Relaxed crystal structures

BaGe2Te5 (Fd-3m), relaxed in r2SCAN+rVV10:
{"group": "Fd-3m", "origin": 2, "cell": {"a": 16.844}, "sites": [["Ba", "16d", 0.5, 0.5, 0.5], ["Ge", "32e", 0.2078, 0.2078, 0.2078], ["Te", "32e", 0.2945, 0.2945, 0.2945], ["Te", "48f", 0.3066, 0.125, 0.125]]}

BaGe2Te3Se2 (Fd-3m), relaxed in r2SCAN+rVV10:
{"group": "Fd-3m", "origin": 2, "cell": {"a": 16.065}, "sites": [["Ba", "16d", 0.5, 0.5, 0.5], ["Ge", "32e", 0.2127, 0.2127, 0.2127], ["Se", "32e", 0.2958, 0.2958, 0.2958], ["Te", "48f", 0.3148, 0.125, 0.125]]}

Ba2Ge4Te3Se7 (F-43m), relaxed in r2SCAN+rVV10:
{"group": "F-43m", "cell": {"a": 15.882}, "sites": [["Ba", "16e", 0.3747, 0.3747, 0.3747], ["Ge", "16e", 0.0877, 0.0877, 0.0877], ["Ge", "16e", 0.667, 0.667, 0.667], ["Se", "16e", 0.1712, 0.1712, 0.1712], ["Se", "16e", 0.5831, 0.5831, 0.5831], ["Te", "24f", 0.1913, 0, 0], ["Se", "24g", 0.9256, 0.25, 0.25]]}

RaGe2Te3Se2 (Fd-3m), relaxed in r2SCAN+rVV10:
{"group": "Fd-3m", "origin": 2, "cell": {"a": 16.222}, "sites": [["Ra", "16d", 0.5, 0.5, 0.5], ["Ge", "32e", 0.2122, 0.2122, 0.2122], ["Se", "32e", 0.2944, 0.2944, 0.2944], ["Te", "48f", 0.313, 0.125, 0.125]]}

BaGe2Te2Se3 (I41/amd), relaxed in r2SCAN+rVV10:
{"group": "I4_1/amd", "origin": 2, "cell": {"a": 11.196, "c": 16.113}, "sites": [["Ba", "8c", 0, 0, 0], ["Ge", "16h", 0, 0.0823, 0.2841], ["Te", "16g", 0.3121, 0.5621, 0.875], ["Se", "8e", 0, 0.25, 0.1933], ["Se", "16h", 0, 0.087, 0.7975]]}

BaGe2TeSe4 (I4122), relaxed in r2SCAN+rVV10:
{"group": "I4_122", "cell": {"a": 11.124, "c": 15.888}, "sites": [["Ba", "8f", 0.4948, 0.25, 0.125], ["Ge", "16g", -0.0057, 0.1677, -0.0867], ["Se", "16g", -0.0082, 0.3364, -0.1703], ["Te", "8d", 0.1877, 0.1877, 0], ["Se", "8e", -0.179, 0.179, 0], ["Se", "8c", 0, 0, 0.179]]}

Ba2Ge4Te3Se7 (R32), relaxed in r2SCAN+rVV10:
{"group": "R32", "cell": {"a": 11.1, "c": 27.981}, "sites": [["Ba", "3b", 0, 0, 0.5], ["Ba", "9d", 0.5377, 0, 0], ["Ge", "6c", 0, 0, 0.2134], ["Ge", "18f", -0.2248, -0.1233, 0.095], ["Te", "18f", -0.2549, -0.1382, 0.1865], ["Se", "6c", 0, 0, 0.2956], ["Se", "18f", 0.2362, 0.1303, 0.0648], ["Se", "18f", -0.4495, -0.2459, 0.0666]]}

Ba2Ge4Te3Se7 (Ima2), relaxed in r2SCAN+rVV10:
{"group": "Ima2", "cell": {"a": 11.083, "b": 15.901, "c": 11.318}, "sites": [["Ba", "4a", 0, 0, 0.5], ["Ba", "4b", 0.25, 0.235, 0.7682], ["Ge", "4b", 0.25, -0.0328, 0.181], ["Ge", "4b", 0.25, -0.0509, -0.1678], ["Ge", "8c", 0.4177, -0.2132, 0.006], ["Te", "4b", 0.25, 0.0611, -0.0049], ["Te", "8c", 0.4424, -0.1222, 0.1921], ["Se", "4b", 0.25, 0.0546, 0.3431], ["Se", "4b", 0.25, -0.3058, 0.0132], ["Se", "8c", 0.4268, -0.1356, -0.1734], ["Se", "4b", 0.25, 0.0306, -0.3364], ["Se", "8c", 0.5881, -0.2959, 0.0114]]}

Ba2Ge4Te3Se7 (Cc), relaxed in r2SCAN+rVV10:
{"group": "Ia", "cell": {"a": 11.076, "b": 15.878, "c": 11.328, "beta": 90.28}, "sites": [["Ba", "4a", -0.023, 0.0194, 0.5], ["Ba", "4a", 0.2686, 0.2366, 0.7627], ["Ge", "4a", 0.2403, -0.0327, 0.1768], ["Ge", "4a", 0.2393, -0.0499, -0.1716], ["Ge", "4a", 0.421, -0.2072, -0.0003], ["Ge", "4a", 0.0845, -0.2192, 0.001], ["Te", "4a", 0.2297, 0.0616, -0.0085], ["Te", "4a", 0.437, -0.1174, 0.1882], ["Te", "4a", 0.0523, -0.1276, 0.1847], ["Se", "4a", 0.2365, 0.0532, 0.3403], ["Se", "4a", 0.2603, -0.3055, 0.0061], ["Se", "4a", 0.4229, -0.1273, -0.178], ["Se", "4a", 0.0704, -0.1427, -0.1792], ["Se", "4a", 0.2336, 0.0324, -0.3394], ["Se", "4a", 0.597, -0.2847, 0.0058], ["Se", "4a", -0.0792, -0.3085, 0.0054]]}
